Relaxed crystal structures

Bi3FeMo2O12 (C2/c), relaxed in r2SCAN:
{"group": "C2/c", "cell": {"a": 16.935, "b": 11.666, "c": 5.282, "beta": 107.51}, "sites": [["Bi", "4e", 0, 0.1534, 0.25], ["Bi", "8f", 0.1512, 0.3875, 0.4061], ["Fe", "4e", 0, 0.6209, 0.25], ["Mo", "8f", 0.1685, 0.1275, 0.9242], ["O", "8f", 0.0493, 0.2955, 0.5272], ["O", "8f", 0.0877, 0.4573, 0.0022], ["O", "8f", 0.0917, 0.0465, 0.6963], ["O", "8f", 0.1155, 0.2086, 0.1187], ["O", "8f", 0.2169, 0.2123, 0.7398], ["O", "8f", 0.2466, 0.0415, 0.1421]]}

BaZnMoF7 (P21/c), relaxed in r2SCAN:
{"group": "P2_1/c", "cell": {"a": 5.655, "b": 10.057, "c": 9.741, "beta": 92.68}, "sites": [["Ba", "4e", 0.2384, 0.1774, 0.0042], ["Zn", "4e", 0.1882, 0.6053, 0.8083], ["Mo", "4e", 0.3054, 0.6108, 0.1834], ["F", "4e", 0.0089, 0.7111, 0.2461], ["F", "4e", 0.1007, 0.5411, 0.6278], ["F", "4e", 0.1345, 0.0613, 0.6221], ["F", "4e", 0.2402, 0.6993, 0.9921], ["F", "4e", 0.3726, 0.0493, 0.3802], ["F", "4e", 0.3967, 0.5389, 0.372], ["F", "4e", 0.4771, 0.7166, 0.7465]]}

BaZnMoF7 (P21/c), relaxed in r2SCAN:
{"group": "P2_1/c", "cell": {"a": 5.515, "b": 11.031, "c": 9.188, "beta": 94.49}, "sites": [["Ba", "4e", 0.2189, 0.1699, 0.5377], ["Zn", "4e", 0.1779, 0.9359, 0.1155], ["Mo", "4e", 0.6893, 0.1179, 0.2582], ["F", "4e", 0.8572, 0.9063, -0.0077], ["F", "4e", 1, 0.0115, 0.2798], ["F", "4e", 0.6561, 0.1574, 0.0381], ["F", "4e", 0.4917, 0.9601, 0.2374], ["F", "4e", 0.3788, 0.2124, 0.274], ["F", "4e", 0.7109, 0.0856, 0.4773], ["F", "4e", 0.8986, 0.2724, 0.2883]]}

SrZnMoF7 (P21/c), relaxed in r2SCAN:
{"group": "P2_1/c", "cell": {"a": 5.577, "b": 9.773, "c": 9.656, "beta": 93.95}, "sites": [["Sr", "4e", 0.2288, 0.1653, 0.0183], ["Zn", "4e", 0.1832, 0.6098, 0.8131], ["Mo", "4e", 0.3068, 0.6064, 0.1867], ["F", "4e", 0.0035, 0.7038, 0.2528], ["F", "4e", 0.0871, 0.5454, 0.6273], ["F", "4e", 0.1383, 0.0691, 0.6145], ["F", "4e", 0.2318, 0.7077, 1.0002], ["F", "4e", 0.3692, 0.0508, 0.3808], ["F", "4e", 0.4089, 0.525, 0.3749], ["F", "4e", 0.4818, 0.7219, 0.7653]]}
